Relaxed structures from a DFT study of P2 adsorbed on Al/Rh-terminated RhAl(110)

They can include metastable forms and reference structures, such as a clean host or a free molecule. Learned potentials proposed many of the starting structures, and made any amorphous part.

A slab (Al32P2Rh32), relaxed in rev-vdW-DF2 with the first 32 atoms held:
66
Lattice="10.3569 0 0 -3.4523 9.7646 0 0 0 22.5" pbc="T T F"
Rh 0.863 1.221 6
Al 3.452 1.221 6
Rh 6.042 1.221 6
Al 8.631 1.221 6
Al 0 3.662 6
Rh 2.589 3.662 6
Al 5.178 3.662 6
Rh 7.768 3.662 6
Rh -0.863 6.103 6
Al 1.726 6.103 6
Rh 4.315 6.103 6
Al 6.905 6.103 6
Al -1.726 8.544 6
Rh 0.863 8.544 6
Al 3.452 8.544 6
Rh 6.042 8.544 6
Al 0 0 8.114
Rh 2.589 0 8.114
Al 5.178 0 8.114
Rh 7.768 0 8.114
Rh -0.863 2.441 8.114
Al 1.726 2.441 8.114
Rh 4.315 2.441 8.114
Al 6.905 2.441 8.114
Al -1.726 4.882 8.114
Rh 0.863 4.882 8.114
Al 3.452 4.882 8.114
Rh 6.042 4.882 8.114
Rh -2.589 7.324 8.114
Al 0 7.324 8.114
Rh 2.589 7.324 8.114
Al 5.179 7.324 8.114
Rh 0.862 1.219 10.188
Rh 6.052 1.221 10.205
Rh 2.589 3.662 10.188
Rh 7.755 3.66 10.205
Rh -0.866 6.113 10.205
Rh 4.301 6.083 10.162
Rh 0.865 8.532 10.206
Rh 6.054 8.562 10.161
Al 3.448 1.223 10.257
Al 8.625 1.22 10.259
Al 0.003 3.659 10.257
Al 5.183 3.662 10.258
Al 1.724 6.107 10.258
Al 6.928 6.086 10.258
Al -1.725 8.539 10.259
Al 3.428 8.561 10.258
Al 5.177 7.323 12.09
Rh 9.489 2.408 12.263
Rh 4.321 2.476 12.263
Rh 0.893 4.899 12.263
Rh -0.894 9.75 12.263
Al 5.118 0.043 12.428
Al 1.726 2.442 12.423
Al -1.667 4.84 12.428
Rh 6.097 4.906 12.364
Rh 7.766 7.263 12.363
Rh 2.591 7.385 12.363
Rh 4.258 9.743 12.364
Al 6.904 2.442 12.506
Al 3.474 4.914 12.465
Al -0.001 7.325 12.504
Al 6.881 9.732 12.463
P 6.197 6.604 14.111
P 4.16 8.046 14.111

A slab (Al32P2Rh32), relaxed in rev-vdW-DF2 with the first 32 atoms held:
66
Lattice="10.3569 0 0 -3.4523 9.7646 0 0 0 22.5" pbc="T T F"
Rh 0.863 1.221 6
Al 3.452 1.221 6
Rh 6.042 1.221 6
Al 8.631 1.221 6
Al 0 3.662 6
Rh 2.589 3.662 6
Al 5.178 3.662 6
Rh 7.768 3.662 6
Rh -0.863 6.103 6
Al 1.726 6.103 6
Rh 4.315 6.103 6
Al 6.905 6.103 6
Al -1.726 8.544 6
Rh 0.863 8.544 6
Al 3.452 8.544 6
Rh 6.042 8.544 6
Al 0 0 8.114
Rh 2.589 0 8.114
Al 5.178 0 8.114
Rh 7.768 0 8.114
Rh -0.863 2.441 8.114
Al 1.726 2.441 8.114
Rh 4.315 2.441 8.114
Al 6.905 2.441 8.114
Al -1.726 4.882 8.114
Rh 0.863 4.882 8.114
Al 3.452 4.882 8.114
Rh 6.042 4.882 8.114
Rh -2.589 7.324 8.114
Al 0 7.324 8.114
Rh 2.589 7.324 8.114
Al 5.179 7.324 8.114
Rh 0.854 1.226 10.185
Al 3.451 1.217 10.237
Rh 6.065 1.216 10.206
Al 8.637 1.235 10.237
Al -0.013 3.656 10.249
Rh 2.576 3.659 10.179
Rh 7.746 3.677 10.209
Rh -0.853 6.094 10.181
Al 1.716 6.092 10.234
Rh 4.297 6.114 10.203
Al 6.906 6.106 10.246
Al -1.716 8.55 10.23
Rh 0.893 8.521 10.219
Rh 6.034 8.556 10.189
Al 5.175 3.666 10.255
Al 3.457 8.541 10.263
Rh 2.571 0.006 12.243
Rh 4.294 2.438 12.241
Rh 0.845 4.888 12.246
Rh -2.531 7.338 12.221
Rh 9.458 2.43 12.255
Rh 6.029 4.909 12.288
Rh 4.264 9.745 12.34
Al 5.096 0.038 12.444
Al 1.697 2.42 12.442
Al 3.409 4.827 12.353
Al 8.619 4.885 12.432
Rh 2.577 7.351 12.37
Al 5.327 7.383 12.368
Al 0.001 0.007 12.451
Al 6.875 2.459 12.47
Al 0.003 7.342 12.466
P 4.138 6.35 14.22
P 3.641 8.513 14.208

A slab (Al32P2Rh32), relaxed in rev-vdW-DF2 with the first 32 atoms held:
66
Lattice="10.3569 0 0 -3.4523 9.7646 0 0 0 22.5" pbc="T T F"
Rh 0.863 1.221 6
Al 3.452 1.221 6
Rh 6.042 1.221 6
Al 8.631 1.221 6
Al 0 3.662 6
Rh 2.589 3.662 6
Al 5.178 3.662 6
Rh 7.768 3.662 6
Rh -0.863 6.103 6
Al 1.726 6.103 6
Rh 4.315 6.103 6
Al 6.905 6.103 6
Al -1.726 8.544 6
Rh 0.863 8.544 6
Al 3.452 8.544 6
Rh 6.042 8.544 6
Al 0 0 8.114
Rh 2.589 0 8.114
Al 5.178 0 8.114
Rh 7.768 0 8.114
Rh -0.863 2.441 8.114
Al 1.726 2.441 8.114
Rh 4.315 2.441 8.114
Al 6.905 2.441 8.114
Al -1.726 4.882 8.114
Rh 0.863 4.882 8.114
Al 3.452 4.882 8.114
Rh 6.042 4.882 8.114
Rh -2.589 7.324 8.114
Al 0 7.324 8.114
Rh 2.589 7.324 8.114
Al 5.179 7.324 8.114
Rh 0.844 1.231 10.203
Al 3.454 1.223 10.245
Rh 6.051 1.212 10.181
Al 8.621 1.209 10.234
Rh 7.798 3.639 10.219
Rh 2.582 3.674 10.189
Al 5.189 3.668 10.23
Rh -0.84 6.098 10.206
Al 1.732 6.118 10.237
Rh 4.307 6.109 10.185
Al 6.904 6.099 10.236
Al 3.439 8.537 10.249
Rh 6.029 8.541 10.178
Rh 0.841 8.559 10.209
Al 0.005 3.659 10.264
Al -1.729 8.549 10.255
Rh 7.749 0.005 12.246
Rh 4.374 2.455 12.221
Rh 6.023 4.888 12.242
Rh 7.747 7.32 12.241
Rh 2.576 0.028 12.289
Rh 0.811 4.863 12.34
Rh 2.553 7.312 12.256
Al 5.166 0.003 12.432
Al 1.875 2.503 12.367
Rh 9.482 2.468 12.371
Al 8.549 4.92 12.443
Al 5.15 7.302 12.442
Al 6.861 9.708 12.352
Al 6.908 2.459 12.466
Al 3.453 4.889 12.451
Al -0.029 7.342 12.47
P 0.692 1.463 14.218
P 0.191 3.626 14.208
